Relaxed structures from a DFT study of Ga on Al's site at the antiphase boundary on (110) in AlAs (F-43m)

They can include metastable forms and reference structures, such as a clean host or a free molecule. Learned potentials proposed many of the starting structures, and made any amorphous part.

A guest at one site (Al107As108Ga), relaxed in r2SCAN:
216
Lattice="0 11.3577 0 -12.0466 0 0 0 0 36.3408" pbc="T T T"
Al -10.039 3.057 0.905
Al -6.023 3.057 0.905
Al -2.008 3.057 0.905
As -8.031 4.475 0.889
As -4.016 4.476 0.889
As 0 4.475 0.889
Al -10.039 8.736 0.905
Al -6.023 8.736 0.905
Al -2.008 8.736 0.905
As -8.031 10.154 0.89
As -4.016 10.154 0.89
As 0 10.154 0.89
Al -8.031 0.219 2.888
Al -4.016 0.219 2.888
Al 0 0.219 2.888
As -10.039 1.636 2.924
As -6.023 1.636 2.924
As -2.008 1.636 2.924
Al -8.031 5.898 2.888
Al -4.016 5.898 2.888
Al 0 5.898 2.888
As -10.039 7.315 2.924
As -6.023 7.315 2.924
As -2.008 7.315 2.924
Al -10.039 3.078 4.929
Al -6.023 3.078 4.929
Al -2.008 3.078 4.929
As -8.031 4.483 4.881
As -4.016 4.483 4.88
As 0 4.483 4.881
Al -10.039 8.756 4.929
Al -6.023 8.757 4.929
Al -2.008 8.756 4.929
As -8.031 10.162 4.881
As -4.016 10.162 4.881
As 0 10.162 4.881
As -10.039 1.544 6.892
As -6.023 1.544 6.892
As -2.008 1.544 6.892
As -10.039 7.222 6.893
As -6.023 7.222 6.892
As -2.008 7.222 6.893
Al -8.031 0.084 6.984
Al -4.016 0.084 6.984
Al 0 0.084 6.984
Al -8.031 5.762 6.984
Al -4.016 5.762 6.984
Al 0 5.762 6.984
Al -8.031 4.175 8.966
Al -4.016 4.175 8.966
Al 0 4.175 8.966
Al -8.031 9.853 8.965
Al -4.016 9.853 8.965
Al 0 9.853 8.965
As -10.039 2.715 9.057
As -6.023 2.714 9.057
As -2.008 2.714 9.057
As -10.039 8.393 9.057
As -6.023 8.393 9.057
As -2.008 8.393 9.057
Al -10.039 1.18 11.02
Al -6.023 1.18 11.02
Al -2.008 1.18 11.02
Al -10.039 6.859 11.02
Al -6.023 6.859 11.02
Al -2.008 6.859 11.021
As -8.031 5.454 11.069
As -4.016 5.454 11.069
As 0 5.454 11.07
As -8.031 11.133 11.069
As -4.015 11.133 11.069
As 0 11.133 11.068
As -10.039 2.621 13.025
As -6.024 2.622 13.025
As -2.008 2.622 13.024
As -10.04 8.3 13.026
As -6.024 8.301 13.025
As -2.007 8.3 13.026
Al -8.031 4.039 13.061
Al -4.016 4.039 13.061
Al 0 4.037 13.062
Al -8.032 9.718 13.061
Al -4.015 9.718 13.062
Al 0 9.718 13.061
Al -10.04 1.202 15.044
Al -6.023 1.202 15.044
Al -2.006 1.202 15.044
Al -10.038 6.879 15.047
Al -6.023 6.881 15.045
Al -2.008 6.879 15.046
As -8.03 5.462 15.059
As -4.016 5.462 15.059
As 0 5.462 15.057
As -8.032 11.142 15.06
As -4.015 11.142 15.06
As 0 11.14 15.06
As -10.037 2.62 17.06
As -6.023 2.62 17.06
As -2.01 2.62 17.06
Al -8.032 4.043 17.06
Al -4.015 4.044 17.06
Ga 0 4.042 17.06
As -10.039 8.3 17.06
As -6.023 8.3 17.06
As -2.008 8.299 17.06
Al -8.031 9.721 17.06
Al -4.015 9.721 17.06
Al 0 9.72 17.06
Al -10.041 1.202 19.076
Al -6.023 1.202 19.075
Al -2.005 1.202 19.077
As -8.031 5.462 19.06
As -4.016 5.462 19.06
As 0 5.462 19.062
Al -10.039 6.88 19.074
Al -6.024 6.881 19.075
Al -2.008 6.88 19.074
As -8.031 11.142 19.059
As -4.015 11.142 19.059
As 0 11.14 19.06
As -10.039 2.622 21.095
As -6.024 2.622 21.095
As -2.008 2.622 21.095
Al -8.032 4.039 21.058
Al -4.016 4.039 21.058
Al 0 4.038 21.058
As -10.04 8.3 21.094
As -6.024 8.302 21.094
As -2.008 8.301 21.094
Al -8.032 9.718 21.058
Al -4.016 9.719 21.058
Al 0 9.718 21.059
As 0 5.455 23.05
Al -10.039 1.181 23.1
Al -6.024 1.181 23.099
Al -2.008 1.18 23.1
As -8.031 5.455 23.05
As -4.016 5.455 23.05
Al -10.039 6.86 23.099
Al -6.024 6.86 23.099
Al -2.008 6.86 23.099
As -8.032 11.133 23.051
As -4.016 11.133 23.051
As 0 11.133 23.051
As -10.039 2.715 25.063
As -6.024 2.715 25.062
As -2.008 2.715 25.063
As -10.039 8.394 25.063
As -6.024 8.394 25.062
As -2.008 8.394 25.062
Al -8.031 4.175 25.154
Al -4.016 4.175 25.154
Al 0 4.175 25.153
Al -8.031 9.854 25.154
Al -4.016 9.854 25.154
Al 0 9.854 25.154
Al -8.031 0.084 27.136
Al -4.016 0.084 27.135
Al 0 0.084 27.135
Al -8.031 5.763 27.136
Al -4.016 5.762 27.135
Al 0 5.763 27.135
As -10.039 1.544 27.227
As -6.024 1.544 27.227
As -2.008 1.544 27.227
As -10.039 7.223 27.227
As -6.024 7.223 27.227
As -2.008 7.223 27.227
Al -10.039 3.078 29.19
Al -6.024 3.078 29.19
Al -2.008 3.078 29.19
As -8.031 4.483 29.239
As -4.016 4.483 29.239
As 0 4.483 29.238
Al -10.039 8.757 29.19
Al -6.024 8.757 29.19
Al -2.008 8.757 29.19
As -8.031 10.162 29.239
As -4.016 10.162 29.239
As 0 10.162 29.239
Al -8.031 0.22 31.231
Al -4.016 0.22 31.231
Al 0 0.22 31.231
As -10.039 1.637 31.195
As -6.024 1.637 31.195
As -2.008 1.637 31.195
Al -8.031 5.899 31.231
Al -4.016 5.899 31.231
Al 0 5.898 31.231
As -10.039 7.316 31.195
As -6.024 7.316 31.195
As -2.008 7.316 31.195
Al -10.039 3.057 33.215
Al -6.024 3.057 33.215
Al -2.008 3.057 33.215
As -8.031 4.476 33.23
As -4.016 4.476 33.23
As 0 4.476 33.23
Al -10.039 8.736 33.215
Al -6.024 8.736 33.215
Al -2.008 8.736 33.215
As -8.031 10.155 33.23
As -4.016 10.155 33.23
As 0 10.155 33.23
Al -8.031 0.217 35.23
Al -4.016 0.217 35.23
Al 0 0.217 35.23
As -10.039 1.638 35.23
As -6.023 1.638 35.23
As -2.008 1.638 35.23
Al -8.031 5.896 35.23
Al -4.016 5.896 35.23
Al 0 5.896 35.23
As -10.039 7.317 35.23
As -6.023 7.317 35.23
As -2.008 7.317 35.23
